Relaxed structures: amorphous SiO2/HfO2 with an oxide layer of 75% Be and 25% Mo

Each slab has the added oxide between SiO2 below and HfO2 above. Learned potentials melted, quenched and relaxed it. DFT then relaxed only its middle, for up to 12 steps.

A slab (Be6Hf24Mo2O108Si24), relaxed in r2SCAN:
164
Lattice="10.5 0 0 0 10.5 0 0 0 28" pbc="T T F"
O 3.771 7.743 5.042
O 9.585 5.311 5.146
O 9.933 0.17 5.32
O 9.465 2.635 5.269
O 1.26 6.575 5.319
O 5.697 9.625 5.323
O 1.648 9.165 5.42
O 7.476 1.032 5.683
Si 2.315 7.725 5.739
O 9.752 8.157 5.699
O 6.062 6.858 5.814
Si 5.131 8.196 5.829
Si 10.224 6.617 5.884
Si 9.016 1.282 6.037
O 4.958 1.707 6.02
Si 0.182 9.459 6.036
Si 6.038 0.501 6.146
Si 9.757 3.975 6.074
O 5.662 4.224 6.388
O 0.708 3.971 6.791
Si 4.71 3.021 6.958
O 3.136 3.356 6.986
Si 5.891 5.716 6.988
O 8.655 4.036 7.263
O 2.402 7.455 7.349
O 4.741 8.423 7.4
O 9.818 6.382 7.455
O 0.458 9.829 7.612
O 6.136 0.165 7.705
O 9.345 1.273 7.657
Si 1.774 3.389 7.856
O 4.539 5.926 7.879
O 7.151 5.95 7.976
Si 8.667 5.42 8.096
Si 3.788 7.325 8.156
O 1.317 1.88 8.287
Si 0.189 0.711 8.446
O 5.104 2.772 8.502
O 1.833 4.284 9.204
Si 6.491 10.366 9.258
O 9.136 5.009 9.555
O 7.569 9.153 9.599
O 3.527 7.913 9.67
O 6.978 1.353 9.768
Si 5.969 2.64 9.857
O 0.05 0.471 10.038
O 5.131 9.935 10.005
O 2.607 0.048 10.136
O 6.612 4.098 10.165
Si 3.704 9.353 10.465
O 6.716 6.813 10.694
Si 1.64 4.048 10.809
O 9.289 7.252 10.811
Si 7.825 8.035 10.785
Si 1.385 0.836 10.912
Si 9.465 5.621 10.997
O 5.023 2.286 11.127
O 1.448 2.456 11.057
Si 6.722 5.277 11.286
O 0.41 4.988 11.386
O 2.998 4.514 11.53
O 8.223 5.131 11.967
O 3.603 9.247 12.093
O 7.752 8.796 12.203
O 5.486 5.092 12.299
O 1.439 0.251 12.417
O 6.212 0.284 12.51
Si 5.386 1.681 12.58
Si 3.92 5.087 12.722
Be 3.025 0.043 12.807
O 3.515 6.577 13.085
O 3.93 1.296 13.197
O 6.141 2.718 13.523
Mo 6.907 9.517 13.75
O 1.214 8.325 13.81
Be 1.171 9.993 13.816
O 3.661 4.142 14.053
Hf 3.299 8.162 14.157
O 1.288 2.595 14.263
O 5.361 8.843 14.298
O 2.717 10.216 14.447
Be 3.499 1.037 14.673
O 8.876 2.994 14.744
O 8.165 8.225 14.663
O 10.405 10.315 14.731
O 7.453 0.239 14.801
Hf 7.071 3.689 14.943
O 6.982 5.593 14.955
Hf 10.201 8.228 15.064
Mo 2.365 3.54 15.302
Be 7.932 6.733 15.324
Hf 10.083 1.694 15.462
O 9.515 6.33 15.517
O 1.819 5.145 15.655
O 3.642 2.13 15.752
O 3.03 7.419 15.91
O 0.835 2.795 16.645
O 6.444 2.945 16.72
O 0.347 8.025 16.93
O 8.954 1.309 17.069
O 7.59 7.171 17.115
O 5.164 8.337 17.163
Hf 2.948 6.099 17.34
O 3.103 3.936 17.366
O 4.996 5.752 17.448
Hf 9.727 6.069 17.498
Si 5.986 7.004 17.588
O 1.08 0.327 17.694
O 4.213 0.575 17.679
Hf 4.636 2.482 17.726
O 8.675 4.435 17.843
O 0.963 5.246 18.113
Be 10.086 0.75 18.161
Be 2.567 0.61 18.28
Hf 7.966 2.686 18.311
Hf 1.171 3.3 18.56
Hf 1.018 8.929 18.674
Hf 8.014 8.757 18.752
Hf 4.733 9.402 18.771
O 9.629 9.904 18.848
O 2.585 7.284 18.905
O 6.603 10.072 18.882
O 2.72 2.066 19.027
O 9.948 2.145 19.08
O 6.165 2.255 19.09
O 9.65 7.303 19.106
O 6.281 7.386 19.169
O 2.751 9.839 19.169
O 1.001 3.296 20.746
O 4.507 3.295 20.739
O 8.005 3.296 20.742
O 1.006 8.547 20.756
O 4.508 8.548 20.756
O 8.009 8.55 20.757
O 1.005 0.769 20.943
O 4.506 0.768 20.942
O 8.006 0.769 20.95
O 1.007 6.021 20.943
O 4.507 6.021 20.939
O 8.006 6.024 20.944
Hf 2.756 1.885 21.226
Hf 6.256 1.884 21.227
Hf 9.755 1.887 21.232
Hf 2.757 7.138 21.237
Hf 6.256 7.139 21.236
Hf 9.757 7.139 21.238
Hf 1.006 4.55 22.33
Hf 4.506 4.548 22.324
Hf 8.004 4.548 22.328
Hf 1.006 9.803 22.338
Hf 4.505 9.802 22.339
Hf 8.006 9.801 22.342
O 2.757 3.256 22.695
O 6.255 3.254 22.697
O 9.752 3.256 22.703
O 2.756 8.509 22.71
O 6.257 8.506 22.712
O 9.759 8.508 22.713
O 6.253 0.45 22.764
O 2.756 0.452 22.76
O 9.757 0.451 22.764
O 2.758 5.697 22.757
O 6.254 5.695 22.757
O 9.756 5.697 22.758

A slab (Be6Hf24Mo2O108Si24), relaxed in r2SCAN:
164
Lattice="10.5 0 0 0 10.5 0 0 0 28" pbc="T T F"
O 0.125 0.099 5.05
O 0.422 7.996 5.108
O 2.744 9.601 5.257
O 8.546 9.056 5.354
O 8.246 1.367 5.474
Si 1.164 9.407 5.516
O 8.871 6.288 5.617
O 7.656 3.997 5.659
Si 9.131 0.048 5.757
Si 9.46 7.758 5.838
O 4.395 0.877 6.207
O 6.388 6.367 6.194
O 4.925 8.612 6.272
Si 7.702 5.45 6.393
Si 3.871 9.848 6.442
Si 7.792 2.586 6.464
O 3.899 6.18 6.914
O 3.931 3.467 7.018
Si 5.206 7.167 6.955
O 6.352 2.299 7.118
O 1.158 9.436 7.127
Si 4.771 2.083 7.25
O 9.299 10.493 7.386
O 9.624 7.905 7.473
O 8.867 2.793 7.675
Si 3.706 4.853 7.85
Si 10.282 9.322 7.934
O 7.91 5.144 7.999
O 3.472 9.816 8.03
O 2.251 5.004 8.549
O 5.641 7.363 8.52
O 4.45 1.598 8.763
Si 8.786 3.986 8.786
O 10.214 4.692 8.899
O 4.834 4.935 9.008
Si 4.117 0.105 9.319
O 10.381 9.409 9.539
Si 1.114 4.811 9.629
Si 5.414 6.273 9.726
O 5.371 9.842 10.052
O 8.143 3.64 10.203
O 2.99 0.286 10.449
O 1.29 3.445 10.476
O 6.804 5.941 10.467
O 1.151 6.064 10.657
O 4.361 6.64 10.93
O 9.017 0.808 10.951
Si 10.043 10.024 10.982
Si 7.147 4.521 11.178
O 5.853 3.669 11.5
O 0.816 0.222 11.662
Si 5.614 9.945 11.697
Si 2.359 0.611 11.878
O 5.312 0.982 12.013
Be 6.098 2.267 12
Si 1.226 3.217 12.067
O 9.502 8.994 12.088
Si 9.035 1.626 12.345
Si 1.253 6.123 12.265
O 4.661 8.77 12.334
O 2.385 2.158 12.395
Si 4.061 7.295 12.378
O 7.047 9.554 12.372
O 10.229 2.724 12.498
O 8.077 4.916 12.451
O 2.421 7.205 12.643
O 7.56 2.245 12.7
O 1.585 4.616 12.825
O 10.279 6.445 12.837
O 2.887 10.301 13.123
Si 8.845 5.95 13.376
O 7.889 7.241 13.597
O 8.965 0.71 13.748
O 4.67 6.599 13.741
Mo 8.377 9.072 13.698
O 4.668 4.059 14.085
Be 2.309 9.53 14.137
Be 7.789 1.753 14.192
O 4.743 1.262 14.588
O 9.786 8.581 14.682
O 9.088 5.079 14.795
Si 4.832 5.515 14.914
O 7.334 9.569 15.101
Mo 4.137 2.703 15.169
O 7.445 2.731 15.308
O 0.928 6.317 15.319
O 1.714 9.066 15.341
O 2.361 2.759 15.369
Be 7.789 4.271 15.435
Be 0.546 7.94 15.396
Be 0.037 5.082 15.459
O 6.393 5.405 15.492
O 3.729 5.469 16.143
O 5.016 3.226 16.698
O 0.502 4.202 16.737
O 0.537 0.761 17.005
O 5.844 7.831 16.977
O 5.858 0.711 17.053
O 3.08 0.811 17.117
O 8.341 0.762 17.109
O 8.075 4.346 17.096
Hf 1.873 6.248 17.128
O 8.391 7.792 17.072
O 0.558 7.921 17.071
O 3.063 7.88 17.216
Hf 7.07 9.534 17.219
Hf 7.055 2.328 17.328
Hf 1.614 2.381 17.265
Hf 7.11 6.263 17.279
Hf 1.807 9.606 17.372
Hf 9.652 4.317 18.532
Hf 4.506 7.774 18.548
Hf 4.501 0.733 18.569
Hf 9.679 0.759 18.592
Hf 4.447 4.218 18.599
O 5.635 5.875 18.597
O 0.35 5.989 18.604
Hf 9.719 7.809 18.599
O 0.26 2.591 18.773
O 2.958 2.761 18.829
O 5.603 9.499 18.8
O 5.615 2.551 18.932
O 3.078 5.854 18.915
O 0.359 9.57 18.882
O 8.293 2.545 18.997
O 8.33 6.062 19.019
O 8.303 9.517 18.992
O 3.098 9.581 19.041
O 4.19 0.784 20.665
O 9.442 0.786 20.676
O 4.19 4.292 20.67
O 9.441 4.288 20.677
O 4.189 7.784 20.667
O 9.442 7.783 20.676
O 1.663 0.784 20.863
O 6.915 0.786 20.866
O 1.66 4.288 20.857
O 6.915 4.286 20.867
O 1.66 7.782 20.863
O 6.914 7.786 20.869
Hf 2.779 2.537 21.145
Hf 2.78 6.036 21.149
Hf 2.778 9.534 21.146
Hf 8.032 2.535 21.157
Hf 8.032 6.038 21.16
Hf 8.03 9.536 21.159
Hf 0.197 0.784 22.258
Hf 5.44 0.784 22.251
Hf 0.198 4.285 22.258
Hf 5.444 4.286 22.254
Hf 0.195 7.783 22.261
Hf 5.439 7.785 22.255
O 4.147 2.537 22.619
O 9.402 2.536 22.631
O 4.146 6.044 22.628
O 9.399 6.041 22.637
O 4.147 9.537 22.62
O 9.403 9.537 22.63
O 1.345 2.538 22.674
O 6.588 2.535 22.678
O 1.344 6.031 22.681
O 6.588 6.034 22.682
O 1.345 9.532 22.68
O 6.589 9.536 22.683

A slab (Be6Hf24Mo2O108Si24), relaxed in r2SCAN:
164
Lattice="10.5 0 0 0 10.5 0 0 0 28" pbc="T T F"
O 7.008 1.477 5.201
O 7.602 4.289 5.234
O 7.91 9.407 5.286
O 3.692 1.853 5.401
O 3.615 4.779 5.501
O 8.846 6.849 5.459
O 2.352 7.379 5.577
O 5.194 10.15 5.605
O 0.074 8.82 5.809
Si 6.789 10.482 5.845
O 2.514 9.981 5.903
Si 7.038 2.917 5.971
Si 9.007 8.393 6.012
Si 7.943 5.652 6.106
Si 3.836 0.393 6.155
Si 3.943 3.288 6.155
Si 2.973 6.073 6.324
Si 1.629 8.667 6.297
O 6.534 6.389 6.418
O 5.534 3.272 6.511
O 8.116 2.613 7.137
O 1.665 5.462 7.075
O 4.109 6.675 7.33
O 2.869 3.189 7.385
O 8.678 5.124 7.47
O 6.96 10.434 7.466
O 8.649 8.45 7.61
O 0.127 3.354 7.689
Si 5.672 6.67 7.75
O 3.984 0.674 7.76
Si 1.584 4.051 7.853
O 1.655 8.47 7.923
Si 9.042 3.619 7.984
O 6.181 8.06 8.445
Si 7.398 9.168 8.386
O 5.913 5.393 8.718
Si 3.35 0.62 9.266
O 1.92 4.413 9.415
Si 1.585 8.702 9.48
O 8.931 3.76 9.633
O 1.99 1.478 9.687
O 0.129 9.282 9.795
O 7.99 9.641 9.782
O 2.851 9.665 9.772
O 4.678 1.04 10.074
O 9.852 1.092 10.326
Si 6.017 5.418 10.337
O 1.764 7.379 10.354
Si 9.378 10.019 10.502
Si 0.812 1.585 10.826
O 7.554 5.63 10.791
O 5.002 6.539 10.849
O 5.337 9.05 10.817
Si 2.029 4.088 10.986
O 5.59 4.051 11.064
Si 8.641 4.458 11.102
Si 5.451 0.121 11.154
O 0.733 3.133 11.289
O 3.271 3.196 11.526
O 6.867 0.687 11.565
Si 4.939 7.824 11.83
O 2.104 5.397 11.905
Si 2.011 7.005 11.904
O 8.112 3.257 12.102
O 9.72 5.271 12.052
O 9.341 9.622 12.051
O 1.043 0.794 12.293
Si 4.646 3.612 12.304
O 4.34 0.074 12.398
Be 6.951 1.934 12.444
O 3.376 7.758 12.391
O 5.384 2.239 12.835
O 0.682 7.343 12.811
Be 10.454 10.209 12.855
O 6.045 7.814 12.97
Si 9.981 6.305 13.32
Be 8.77 2.762 13.392
Be 7.442 8.034 13.424
O 4.447 4.524 13.606
O 8.556 6.981 13.759
O 7.772 1.703 13.877
Mo 4.399 0.783 14.054
O 10.173 2.746 14.062
Mo 1.168 1.755 14.225
O 2.362 3.019 14.18
O 10.305 0.077 14.313
O 2.719 0.381 14.307
O 0.03 5.671 14.706
O 7.779 8.984 14.692
O 5.285 9.996 14.822
Be 3.899 3.801 14.858
Hf 8.429 0.268 15.02
O 4.635 2.324 15.153
Be 8.099 7.585 15.431
O 1.284 1.421 15.97
O 3.88 4.418 16.428
O 6.712 7.403 16.401
O 9.219 7.372 16.53
O 6.772 0.608 16.569
O 9.305 0.867 16.735
Hf 10.429 5.698 16.694
O 9.181 4.032 16.78
O 1.215 4.069 16.808
O 6.399 4.105 16.819
O 4.15 7.662 16.786
Hf 5.387 9.326 16.909
O 4.181 0.528 16.956
Hf 5.462 2.265 17.078
Hf 5.387 5.898 17.067
Hf 0.027 2.482 17.216
O 1.569 6.248 17.831
O 1.723 9.405 17.944
Hf 2.729 4.178 18.118
Hf 8.128 7.609 18.249
Hf 2.733 0.533 18.312
Hf 8.056 0.494 18.308
Hf 7.86 4.131 18.317
Hf 2.766 7.762 18.281
O 6.818 9.262 18.291
O 1.612 2.244 18.464
O 6.884 2.267 18.53
O 6.793 5.937 18.531
O 4.138 2.561 18.605
O 4.073 5.809 18.685
O 9.364 5.834 18.674
O 9.349 2.367 18.821
O 4.187 9.348 18.77
O 9.256 9.33 18.778
O 2.95 0.621 20.391
O 8.2 0.604 20.39
O 2.95 4.115 20.384
O 8.2 4.105 20.385
O 2.949 7.624 20.388
O 8.2 7.608 20.389
O 0.229 0.615 20.586
O 5.479 0.613 20.584
O 0.229 4.112 20.586
O 5.479 4.112 20.58
O 0.227 7.617 20.588
O 5.479 7.615 20.582
Hf 4.364 2.363 20.869
Hf 9.615 2.362 20.872
Hf 4.367 5.864 20.866
Hf 9.617 5.861 20.871
Hf 4.362 9.365 20.873
Hf 9.613 9.364 20.875
Hf 1.7 0.617 21.978
Hf 6.949 0.607 21.975
Hf 1.704 4.115 21.973
Hf 6.952 4.107 21.97
Hf 1.702 7.618 21.975
Hf 6.95 7.608 21.973
O 2.997 2.37 22.346
O 8.244 2.356 22.343
O 3 5.867 22.338
O 8.249 5.852 22.343
O 2.995 9.369 22.348
O 8.244 9.353 22.349
O 0.554 2.367 22.402
O 5.803 2.361 22.397
O 0.559 5.867 22.397
O 5.806 5.861 22.394
O 0.552 9.369 22.404
O 5.802 9.36 22.401

A slab (Be6Hf24Mo2O108Si24), relaxed in r2SCAN:
164
Lattice="10.5 0 0 0 10.5 0 0 0 28" pbc="T T F"
O 0.666 5.363 5.112
O 9.705 2.914 5.194
O 2.442 7.147 5.482
O 10.183 0.298 5.621
O 4.953 0.424 5.553
O 7.594 1.298 5.632
O 0.193 8.203 5.718
O 2.316 9.972 5.719
Si 10.303 4.247 5.928
Si 0.956 6.766 5.935
Si 9.18 1.547 5.971
O 4.221 5.457 5.96
O 5.508 2.968 6.088
Si 6.073 1.426 6.235
O 6.653 5.391 6.226
O 4.506 8.368 6.181
Si 0.749 9.684 6.184
Si 3.874 9.891 6.255
O 9.153 5.271 6.387
Si 3.725 6.947 6.418
Si 5.353 4.503 6.605
O 0.578 3.699 7.249
Si 7.882 5.614 7.231
O 0.909 6.389 7.535
O 9.308 1.839 7.569
O 6.154 0.969 7.801
O 0.769 9.697 7.818
O 3.804 10.355 7.82
O 7.91 7.113 7.882
O 3.369 6.848 8.014
O 5.13 4.514 8.226
Si 10.492 2.656 8.345
O 7.689 4.542 8.452
O 1.204 1.643 8.722
Si 2.011 6.292 8.72
Si 4.909 0.551 8.769
Si 0.676 0.131 9.139
Si 6.294 4.725 9.349
O 2.487 4.982 9.53
O 4.326 1.772 9.65
Si 7.952 7.073 9.556
O 5.289 9.832 9.746
O 9.638 0.231 9.754
O 10.182 3.443 9.754
O 1.388 7.312 9.783
O 6.673 6.149 10.027
O 7.591 8.525 10.084
O 9.369 6.645 10.257
O 1.557 10.073 10.334
O 5.757 3.792 10.548
Si 6.406 9.353 10.779
Si 4.532 2.775 10.882
Si 0.348 6.857 10.936
Si 8.765 0.566 11.088
O 7.207 0.187 11.18
Si 2.587 4.985 11.175
O 8.597 2.169 11.272
Si 9.86 3.178 11.336
O 3.095 3.388 11.384
O 1.034 5.473 11.535
O 3.086 8.642 11.75
Si 1.616 9.297 11.752
O 3.694 5.805 11.942
O 0.454 8.133 11.926
O 5.737 8.588 12.026
O 9.211 4.451 12.129
O 5.197 1.998 12.179
O 0.511 2.411 12.244
O 9.5 0.012 12.404
Si 4.309 8.794 12.799
O 1.507 10.38 12.951
Be 0.231 0.851 13.104
Be 1.763 2.86 13.12
Be 4.107 6.005 13.393
Mo 6.292 2.114 13.629
O 4.224 10.188 13.556
O 7.231 3.694 13.652
Si 8.681 4.526 13.653
Be 8.92 0.013 13.928
O 1.884 4.225 13.89
O 4.075 7.543 13.857
Be 2.775 0.265 14.008
O 7.379 0.817 13.953
O 2.674 1.881 13.952
O 8.712 6.067 14.166
O 8.606 8.977 14.389
O 9.967 1.053 14.509
O 4.546 4.941 14.464
O 9.68 3.749 14.661
O 1.398 6.719 14.88
O 5.228 2.139 14.973
Hf 3.317 3.402 15.101
O 6.392 6.968 15.109
Mo 8.032 7.562 15.278
Be 9.756 2.254 15.416
O 2.419 10 15.396
Hf 0.644 5.049 15.483
Hf 2.809 7.93 15.526
O 1.704 3.532 16.339
Hf 5.544 5.42 16.393
O 7.222 4.36 16.615
O 3.8 6.553 16.638
O 7.268 8.94 16.659
O 4.399 3.798 16.822
O 8.772 6.969 16.775
O 9.535 2.527 16.894
O 4.247 8.985 16.924
O 1.465 8.329 17.086
Hf 5.832 10.255 17.335
O 0.398 5.485 17.429
Hf 2.379 10.271 17.421
O 6.849 1.395 17.626
O 4.108 0.969 17.679
O 1.198 1.186 17.974
Hf 7.841 3.107 18.02
O 6.027 6.609 18.087
Hf 0.716 3.071 18.215
Hf 7.681 7.856 18.441
Hf 0.799 7.149 18.528
Hf 4.098 7.553 18.518
Hf 4.332 2.767 18.555
O 9.551 8.378 18.91
O 2.577 3.579 18.985
O 6.042 3.701 19.003
O 2.57 6.475 18.997
O 6.118 9.17 18.969
O 9.49 3.78 19.051
O 2.784 9.159 19.059
O 0.806 2.517 20.648
O 4.309 2.515 20.643
O 7.808 2.519 20.642
O 0.815 7.768 20.629
O 4.309 7.766 20.64
O 7.808 7.768 20.633
O 0.815 5.043 20.832
O 4.312 5.042 20.833
O 7.812 5.046 20.831
O 0.813 10.297 20.826
O 4.314 10.293 20.839
O 7.811 10.296 20.834
Hf 2.563 3.927 21.126
Hf 6.062 3.929 21.122
Hf 9.561 3.931 21.127
Hf 2.561 9.18 21.118
Hf 6.062 9.18 21.124
Hf 9.562 9.183 21.112
Hf 0.811 1.262 22.227
Hf 4.313 1.265 22.228
Hf 7.812 1.267 22.226
Hf 0.815 6.519 22.216
Hf 4.313 6.513 22.223
Hf 7.813 6.518 22.218
O 2.558 0.117 22.647
O 9.564 0.119 22.644
O 2.561 2.559 22.602
O 6.06 2.56 22.597
O 9.555 2.563 22.604
O 2.564 5.369 22.648
O 6.063 5.367 22.646
O 9.564 5.374 22.646
O 2.556 7.811 22.593
O 6.065 7.808 22.596
O 9.563 7.814 22.583
O 6.065 0.117 22.654

A slab (Be6Hf24Mo2O108Si24), relaxed in r2SCAN:
164
Lattice="10.5 0 0 0 10.5 0 0 0 28" pbc="T T F"
O 9.567 7.525 5.028
O 6.724 8.22 5.007
O 1.742 6.793 5.484
O 4.538 7.1 5.528
Si 8.147 7.855 5.796
Si 5.357 8.448 5.945
Si 0.199 6.823 6.006
O 7.968 3.675 6.177
O 10.166 5.298 6.256
Si 3.17 6.574 6.256
O 4.016 9.436 6.287
O 6.979 1.038 6.469
O 5.403 3.307 6.457
O 3.407 5.007 6.508
O 7.877 6.436 6.641
O 8.493 9.266 6.578
Si 6.842 2.643 6.805
Si 8.683 5.002 6.862
O 6.141 8.973 7.302
Si 7.304 10.127 7.29
Si 4.506 4.257 7.423
O 0.11 7.643 7.408
O 3.148 7.397 7.661
Si 3.329 9.028 7.736
O 1.824 9.548 7.985
O 5.345 5.358 8.337
O 6.963 2.756 8.415
O 3.683 3.305 8.435
O 8.854 4.557 8.436
Si 0.592 8.653 8.572
O 7.638 0.006 8.816
O 9.391 1.949 9.062
O 4.172 9.455 9.051
O 10.077 9.801 9.056
Si 8.371 3.193 9.165
Si 9.038 0.41 9.489
Si 3.864 2.856 9.951
Si 5.547 5.557 9.954
O 0.825 7.793 9.951
O 4.49 1.392 10.162
O 7.079 5.713 10.368
Si 4.012 10.317 10.444
O 2.44 3.071 10.641
O 4.932 4.076 10.615
O 8.313 3.56 10.729
O 4.891 6.847 10.673
O 1.78 5.624 10.944
O 9.617 5.996 10.861
O 8.759 0.342 11.053
Si 8.334 5.12 11.22
Si 0.571 6.706 11.155
O 2.616 10.353 11.188
O 5.101 9.501 11.337
Si 2.071 4.242 11.732
Si 5.109 7.981 11.866
Be 4.744 3.955 12.258
O 0.651 3.879 12.437
Be 1.967 0.169 12.521
Si 9.311 0.234 12.532
O 3.362 4.274 12.69
O 0.521 7.141 12.715
O 6.502 7.866 12.683
O 0.276 9.983 12.665
O 8.022 5.016 12.805
O 3.904 7.694 12.896
O 9.598 1.789 12.982
O 1.754 1.647 13.142
O 5.798 3.489 13.232
O 8.4 9.604 13.261
Si 0.458 2.608 13.418
Be 7.179 3.988 13.566
Si 7.486 8.393 13.861
O 5.212 0.706 13.95
O 2.238 9.958 14.073
Be 8.343 5.623 14.341
O 2.325 6.111 14.277
Si 3.745 6.949 14.318
Si 0.656 9.674 14.271
O 9.931 5.301 14.532
O 8.17 7.135 14.515
O 4.863 5.841 14.572
O 7.893 1.099 14.719
Mo 0.609 6.568 14.702
O 0.675 2.956 14.983
O 0.155 8.346 14.994
O 0.069 0.401 15.139
Hf 5.035 3.967 15.127
O 7.368 4.338 15.073
Mo 6.283 0.668 15.243
Hf 2.206 1.318 15.248
O 6.758 9.178 15.167
O 3.611 2.665 15.279
O 3.73 7.988 15.534
Be 9.199 0.935 15.81
O 6.074 2.273 16.183
O 0.952 6.327 16.447
O 9.087 2.261 16.782
O 2.601 10.245 16.808
O 8.709 10.379 16.896
O 1.508 1.845 17.009
O 5.529 10.372 16.965
O 5.531 4.642 17.054
Hf 7.482 3.7 17.162
O 9.164 4.764 17.16
Hf 0.329 3.461 17.263
Hf 3.964 8.835 17.275
Hf 7.362 8.945 17.273
O 2.217 4.293 17.392
O 8.452 7.452 17.502
O 5.77 7.766 17.728
Be 3.357 3.618 18.178
O 3.486 7.22 18.363
O 3.804 2.172 18.504
Hf 1.874 6.06 18.523
Hf 1.924 0.699 18.559
Hf 9.084 0.966 18.608
O 7.187 2.189 18.618
Hf 5.381 5.983 18.559
Hf 5.468 1.09 18.684
Hf 9.285 6.163 18.657
O 0.137 2.205 18.89
O 0.389 7.273 18.855
O 7.242 5.052 18.955
O 0.244 10.172 19.033
O 0.299 4.723 19.065
O 3.816 4.771 19.138
O 7.247 10.031 19.051
O 3.834 10.079 19.074
O 2.011 0.731 20.724
O 5.523 0.733 20.721
O 9.016 0.738 20.721
O 2.02 5.981 20.716
O 5.515 5.983 20.718
O 9.015 5.986 20.715
O 2.017 3.451 20.912
O 5.516 3.454 20.908
O 9.016 3.459 20.916
O 2.014 8.704 20.913
O 5.516 8.705 20.917
O 9.015 8.709 20.912
Hf 0.267 4.57 21.198
Hf 3.766 4.57 21.199
Hf 7.265 4.572 21.198
Hf 0.265 9.824 21.205
Hf 3.765 9.818 21.204
Hf 7.266 9.824 21.205
Hf 2.015 1.985 22.306
Hf 5.517 1.986 22.303
Hf 9.016 1.986 22.307
Hf 2.014 7.231 22.302
Hf 5.515 7.233 22.304
Hf 9.014 7.236 22.3
O 0.263 0.69 22.681
O 3.768 0.689 22.673
O 7.27 0.691 22.681
O 0.267 3.133 22.73
O 3.767 3.131 22.729
O 7.263 3.134 22.727
O 0.268 5.94 22.67
O 3.766 5.937 22.674
O 7.265 5.94 22.673
O 0.264 8.381 22.729
O 3.762 8.38 22.732
O 7.266 8.382 22.73

A slab (Be6Hf24Mo2O108Si24), relaxed in r2SCAN:
164
Lattice="10.5 0 0 0 10.5 0 0 0 29" pbc="T T F"
O 8.241 4.316 5.44
O 5.349 4.508 5.572
O 0.232 5.026 5.559
O 10.277 2.437 5.961
O 2.716 5.594 5.973
O 0.695 7.567 6.029
Si 9.689 3.949 6.145
O 0.072 10.287 6.208
Si 6.854 4.629 6.255
O 8.18 1.117 6.402
Si 1.188 6.043 6.377
O 2.595 9.152 6.388
Si 3.985 4.705 6.498
O 5.634 1.477 6.621
O 3.477 3.138 6.737
Si 0.996 9.025 6.696
Si 9.772 1.103 6.76
O 6.851 6.189 6.764
O 5.046 8.304 7.201
Si 7.044 1.832 7.316
Si 4.295 1.884 7.434
O 6.988 3.467 7.406
Si 3.743 9.258 7.538
O 4.532 5.652 7.748
Si 5.669 6.847 7.704
O 3.729 0.395 7.751
O 9.613 4.097 7.773
O 0.929 5.877 7.988
O 0.747 9.041 8.307
O 9.845 1.242 8.411
O 7.288 1.22 8.812
O 4.702 2.615 8.818
Si 10.188 5.199 8.811
O 3.22 8.6 8.931
O 8.946 6.193 9.095
O 6.398 7.083 9.129
Si 1.743 8.588 9.542
Si 8.713 1.401 9.562
O 2.875 4.558 9.812
Si 3.575 3.089 10.021
Si 7.64 6.465 9.978
O 2.447 1.887 10.249
O 0.382 4.815 10.223
O 1.602 7.128 10.206
O 8.845 2.855 10.288
Si 1.809 5.543 10.637
O 1.701 9.799 10.6
O 8.869 0.244 10.673
O 7.308 5.035 10.69
O 8.066 7.589 11.034
Si 1.945 0.731 11.292
Si 7.881 3.657 11.314
O 4.228 3.268 11.465
O 6.674 2.648 11.647
Si 9.676 0.019 12.045
O 0.505 0.967 12.048
O 2.096 5.614 12.219
O 9.954 8.946 12.285
O 9.96 6.311 12.444
Si 8.978 7.618 12.362
O 3.054 0.56 12.472
Si 5.422 3.157 12.517
O 8.561 3.916 12.761
O 8.712 0.492 13.306
O 5.734 4.542 13.283
O 5.062 1.939 13.535
Si 0.287 5.456 13.553
Be 2.697 6.167 13.587
O 7.979 7.692 13.57
O 0.816 3.942 13.686
Si 3.712 1.121 13.821
O 3.337 7.802 13.768
Si 8.634 3.857 14.362
O 1.263 6.47 14.371
O 3.566 5.245 14.595
O 2.732 2.045 14.697
O 9.477 5.228 14.766
O 4.119 10.314 14.752
O 9.453 2.542 14.852
Be 0.39 3.122 14.905
Be 7.592 7.873 14.984
Mo 8.552 0.469 15.141
Hf 5.639 5.351 15.11
O 7.344 3.972 15.305
Mo 3.623 8.625 15.27
Be 0.783 7.484 15.369
O 7.807 9.399 15.404
O 5.045 7.545 15.646
O 7.243 1.43 15.813
Hf 2.969 3.687 15.753
O 7.303 6.562 15.763
O 1.905 8.469 15.831
O 10.107 0.28 15.999
O 5.144 3.497 15.986
Be 8.844 6.167 16.05
O 9.971 7.376 16.108
Be 6.671 2.864 16.247
O 0.985 3.577 16.293
O 4.438 5.595 17.093
O 3.934 8.899 17.484
O 3.315 2.994 17.616
O 8.947 5.622 17.65
O 9.525 2.12 17.932
O 6.816 3.017 17.909
O 9.14 9.247 17.924
Hf 10.474 0.28 18.078
Hf 0.061 4.102 18.085
Hf 5.051 7.263 18.081
Hf 10.379 7.417 18.102
Hf 5.06 3.978 18.157
O 1.025 5.841 18.166
O 1.877 0.661 18.417
O 6.859 7.804 18.729
O 1.077 8.855 18.741
O 6.031 5.505 19.052
O 6.886 0.5 19.18
Hf 2.974 9.377 19.234
Hf 8.051 2.108 19.303
Hf 2.754 2.23 19.424
O 1.118 3.285 19.445
Hf 7.907 5.83 19.405
Hf 7.867 9.363 19.433
O 4.055 7.674 19.745
O 8.939 4.045 19.75
O 9.215 7.388 19.835
O 3.923 0.501 19.907
O 9.402 0.453 19.865
O 4.225 3.621 19.896
O 2.799 2.21 21.518
O 8.049 2.204 21.518
O 2.798 5.705 21.518
O 8.048 5.707 21.518
O 2.797 9.204 21.517
O 8.047 9.206 21.519
O 0.079 2.205 21.714
O 5.327 2.205 21.716
O 0.077 5.701 21.715
O 5.327 5.707 21.713
O 0.075 9.204 21.715
O 5.328 9.206 21.715
Hf 4.215 0.454 21.999
Hf 9.464 0.455 22
Hf 4.213 3.956 22.001
Hf 9.463 3.952 22.001
Hf 4.213 7.456 22
Hf 9.463 7.452 22
Hf 1.551 2.204 23.104
Hf 6.801 2.204 23.105
Hf 1.551 5.702 23.104
Hf 6.799 5.705 23.103
Hf 1.55 9.203 23.102
Hf 6.801 9.205 23.105
O 0.406 0.455 23.527
O 2.847 0.456 23.47
O 5.655 0.454 23.53
O 8.098 0.458 23.476
O 0.404 3.953 23.531
O 2.847 3.958 23.476
O 5.654 3.956 23.528
O 8.095 3.956 23.473
O 0.406 7.453 23.525
O 2.848 7.455 23.475
O 5.656 7.457 23.527
O 8.098 7.455 23.476
